Relaxed structures from a DFT study of Si on Hf's site next to a vacancy of O in HfZrO4 (Pc); polar orthorhombic phase, Hf and Zr in alternate (001) planes, on the O site with 2 Hf at 2.04 to 2.13 Å and 1 Zr at 2.17 Å

They can include metastable forms, forms that only their symmetry keeps from distorting, and reference structures, such as a clean host or a free molecule. Many lattices were held, and may come from another functional. Learned potentials proposed many of the starting structures, and made any amorphous part.

A supercell with the defect (23 Hf, 95 O, 1 Si and 24 Zr atoms, charge -2), relaxed in r2SCAN:
143
Lattice="-5.2731 -10.1022 5.0861 -5.25 5.0511 -10.1482 5.2808 -5.0511 -10.1641" pbc="T T T"
Zr -0.13 -1.103 -17.851
O -1.361 -4.832 -16.484
O -1.373 0.203 -16.468
O -0.694 -2.182 -15.947
O -3.534 -7.776 -15.837
Hf -2.389 -6.154 -15.206
Hf 0.221 -3.844 -15.241
Hf -2.415 -1.176 -15.235
O -1.149 -4.844 -13.96
O -3.799 -0.177 -13.959
O -1.166 0.199 -13.958
O -3.751 -5.142 -13.937
O -4.617 -8.004 -13.449
O -1.944 -7.214 -13.43
O -4.554 -2.851 -13.423
O 0.729 -2.856 -13.434
O -1.913 -2.147 -13.424
Zr -5.421 -6.169 -12.751
Zr -2.804 -8.964 -12.738
Zr -0.132 -6.231 -12.692
Zr 2.522 -3.866 -12.674
Zr -0.111 -1.162 -12.695
Zr -2.778 1.2 -12.677
Zr -2.75 -3.816 -12.649
O 3.719 -5.054 -11.548
O -4.037 -10.289 -11.377
O -1.402 -9.912 -11.43
O -4.019 -5.22 -11.404
O 1.17 -5.197 -11.411
O -1.415 -4.867 -11.403
O -4.027 -0.2 -11.397
O -1.389 0.185 -11.412
O -3.355 -7.903 -10.911
O -0.723 -7.237 -10.873
O -0.716 -2.204 -10.894
O -5.961 -7.236 -10.843
O -3.357 -2.843 -10.844
O 1.975 -2.848 -10.842
O -5.971 -2.198 -10.842
O -3.307 2.13 -10.8
Hf -2.446 -11.263 -10.164
Hf 0.2 -8.904 -10.199
Hf -2.472 -6.233 -10.172
Hf 0.172 -3.876 -10.151
Hf -2.444 -1.16 -10.156
Hf -5.073 -8.909 -10.146
Hf 2.829 -6.194 -10.147
Hf -5.09 -3.899 -10.143
Hf -5.072 1.171 -10.122
O -3.793 -10.277 -8.873
O -1.186 -9.881 -8.916
O 1.362 -5.286 -8.899
O -3.838 -5.248 -8.884
O -6.475 -4.863 -8.863
O -1.223 -4.862 -8.891
O 3.925 -4.901 -8.856
O -3.824 -0.222 -8.873
O -6.455 0.151 -8.875
O -1.19 0.173 -8.902
O 0.701 -7.953 -8.357
O 3.361 -7.28 -8.368
O -1.94 -7.231 -8.351
O 0.701 -2.905 -8.35
O -1.927 -2.184 -8.361
O -1.887 -12.249 -8.325
O -4.534 -7.933 -8.322
O -7.185 -7.22 -8.336
O -4.57 -2.904 -8.321
O -7.214 -2.18 -8.297
O -4.575 2.136 -8.302
Zr -0.094 -11.251 -7.751
Zr -2.759 -8.939 -7.574
Zr 2.502 -8.909 -7.621
Zr -0.162 -6.251 -7.624
Zr -5.412 -6.237 -7.602
Zr -8.099 -3.929 -7.58
Zr -2.775 -3.875 -7.611
Zr 2.487 -3.927 -7.639
Zr -5.415 -1.204 -7.597
Zr -0.139 -1.197 -7.635
Zr -2.788 1.187 -7.622
O 1.248 -10.31 -6.365
O -9.124 -5.388 -6.418
O -4.039 -10.263 -6.339
O -1.339 -10.102 -6.335
O -4.013 -5.256 -6.325
O 1.234 -5.254 -6.335
O -1.393 -4.884 -6.327
O -6.625 -4.802 -6.307
O -4.034 -0.195 -6.314
O -1.389 0.188 -6.35
O -3.33 -7.925 -5.769
O 1.914 -7.913 -5.799
O -0.741 -7.321 -5.818
O -5.975 -7.239 -5.8
O 1.917 -2.871 -5.768
O -3.365 -2.844 -5.806
O -6.025 -2.192 -5.767
O -0.72 -2.208 -5.827
O -3.319 2.19 -5.776
Hf 0.195 -8.986 -5.072
Hf -5.089 -8.935 -5.083
Hf -7.746 -6.199 -5.075
Hf -2.437 -6.231 -5.061
Hf -5.074 -3.882 -5.076
Hf 0.2 -3.858 -5.062
Hf -2.435 -1.167 -5.069
Hf -2.355 -11.317 -4.952
Si 0.155 -12.753 -4.932
O -3.843 -10.313 -3.833
O -1.284 -9.721 -3.766
O -3.829 -5.225 -3.819
O -6.457 -4.87 -3.81
O -1.18 -4.87 -3.818
O -3.81 -0.189 -3.795
O -1.18 0.197 -3.84
O -9.03 -5.378 -3.707
O -4.565 -7.936 -3.276
O -4.578 -2.88 -3.264
O -1.919 -2.213 -3.325
O -7.156 -7.262 -3.241
O -1.966 -7.154 -3.216
O 0.697 -2.874 -3.241
O -1.996 -12.223 -3.136
Zr -2.804 -8.902 -2.538
Zr -5.42 -6.238 -2.534
Zr -0.148 -6.229 -2.533
Zr -2.768 -3.858 -2.538
Zr -0.142 -1.132 -2.459
O -4.036 -10.299 -1.282
O -4.04 -5.24 -1.26
O -1.406 -9.896 -1.241
O -1.412 -4.863 -1.245
O -3.362 -7.903 -0.711
O -5.973 -7.222 -0.681
O -3.373 -2.838 -0.742
O -0.712 -2.225 -0.69
Hf -2.44 -11.291 -0.018
Hf -5.09 -8.947 -0.017
Hf -2.441 -6.245 0.004
O -3.836 -10.262 1.213
O -3.84 -5.237 1.241
O -4.566 -7.936 1.801
